Relaxed surfaces of MnVCuO4 (Cmcm)

Miller indices refer to the conventional cell with roughly a = 5.8 Å, b = 8.8 Å, c = 6.4 Å. A slab's termination, or an adsorbate's site, needn't be the most stable one. Unless it was free, the lattice is the bulk crystal's, which may come from another functional.

A (010) slab with NH3 added as an adsorbate (Cu4H3Mn4NO16V4), relaxed in r2SCAN+U with the first 10 atoms held:
32
Lattice="5.8137 0 0 0 6.3834 0 0 0 23.3323" pbc="T T F"
O 5.811 0.206 6.02
O 5.811 2.988 6.02
Cu 5.81 4.789 6.042
V 5.811 1.597 6.953
O 1.473 1.597 8.004
O 4.334 1.597 8.004
Mn 2.905 0.032 8.405
Mn 2.904 3.163 8.405
O 1.475 4.789 8.369
O 4.335 4.788 8.369
V 5.813 4.79 9.31
Cu 5.81 1.601 9.652
O 5.809 3.397 10.308
O 0.009 6.187 10.304
O 2.886 0.213 10.529
O 2.903 2.992 10.528
Cu 2.921 4.794 11.18
V 2.889 1.603 11.536
Mn 0.038 3.246 12.416
Mn 0.03 6.347 12.41
O 1.401 1.606 12.475
O 4.364 1.601 12.494
O 4.433 4.787 12.766
O 1.465 4.807 12.887
V 2.997 4.797 13.887
Cu 3.818 1.611 14.673
O 3.074 3.387 14.791
O 3.11 6.196 14.803
H 0.803 1.545 14.861
N 5.786 1.522 15.459
H 0.053 0.666 16.001
H 0.102 2.287 16.117

A (010) slab with NH3 added as an adsorbate (Cu4H3Mn4NO16V4), relaxed in r2SCAN+U with the first 10 atoms held:
32
Lattice="5.8137 0 0 0 6.3834 0 0 0 23.3323" pbc="T T F"
O 5.811 0.206 6.02
O 5.811 2.988 6.02
Cu 5.81 4.789 6.042
V 5.811 1.597 6.953
O 1.473 1.597 8.004
O 4.334 1.597 8.004
Mn 2.905 0.032 8.405
Mn 2.904 3.163 8.405
O 1.475 4.789 8.369
O 4.335 4.788 8.369
V 5.812 4.767 9.323
Cu 5.81 1.48 9.675
O 0 3.321 10.252
O 5.81 6.098 10.406
O 2.907 0.176 10.509
O 2.904 2.967 10.505
Cu 2.896 4.769 11.13
V 2.905 1.573 11.5
Mn 0 3.162 12.335
O 1.451 1.579 12.469
O 4.358 1.582 12.471
Mn 5.811 6.326 12.634
O 1.45 4.673 12.825
O 4.37 4.67 12.833
V 2.907 4.647 13.851
Cu 2.904 1.468 14.645
O 2.9 3.27 14.811
O 2.907 6.038 14.829
N 5.809 0.23 14.879
H 0.001 1.203 15.166
H 0.824 6.192 15.291
H 4.975 6.2 15.29
